Relaxed crystal structures

Mn2SbTe (Pnma), relaxed in r2SCAN:
{"group": "Pnma", "cell": {"a": 7.216, "b": 6.162, "c": 8.338}, "sites": [["Mn", "8d", 0.2554, 0.0036, 0.1267], ["Sb", "4c", 0.5816, 0.25, 0.1188], ["Te", "4c", 0.5752, 0.25, 0.6272]]}

CoNi3 (Pnma), relaxed in r2SCAN:
{"group": "Pnma", "cell": {"a": 4.236, "b": 8.054, "c": 4.959}, "sites": [["Ni", "8d", 0.2539, 0.0005, 0.1247], ["Co", "4c", 0.5906, 0.25, 0.125], ["Ni", "4c", 0.5923, 0.25, 0.6257]]}

NiPd3 (Pnma), relaxed in r2SCAN:
{"group": "Pnma", "cell": {"a": 4.727, "b": 8.876, "c": 5.392}, "sites": [["Pd", "8d", 0.2565, 0.0053, 0.1297], ["Ni", "4c", 0.5861, 0.25, 0.1162], ["Pd", "4c", 0.5683, 0.25, 0.6139]]}

Mn2SbAs (Pnma), relaxed in r2SCAN:
{"group": "Pnma", "cell": {"a": 6.844, "b": 5.793, "c": 7.895}, "sites": [["Mn", "8d", 0.2258, -0.005, 0.1223], ["Sb", "4c", 0.5693, 0.25, 0.12], ["As", "4c", 0.5939, 0.25, 0.6301]]}

Co3Ni (Pnma), relaxed in r2SCAN:
{"group": "Pnma", "cell": {"a": 4.297, "b": 8.042, "c": 4.929}, "sites": [["Co", "8d", 0.2521, -0.0009, 0.1284], ["Ni", "4c", 0.5752, 0.25, 0.1242], ["Co", "4c", 0.5757, 0.25, 0.6208]]}

Ni3Pt (Pnma), relaxed in r2SCAN:
{"group": "Pnma", "cell": {"a": 4.487, "b": 8.361, "c": 5.13}, "sites": [["Ni", "8d", 0.2417, -0.0015, 0.129], ["Pt", "4c", 0.5783, 0.25, 0.1118], ["Ni", "4c", 0.5815, 0.25, 0.6245]]}
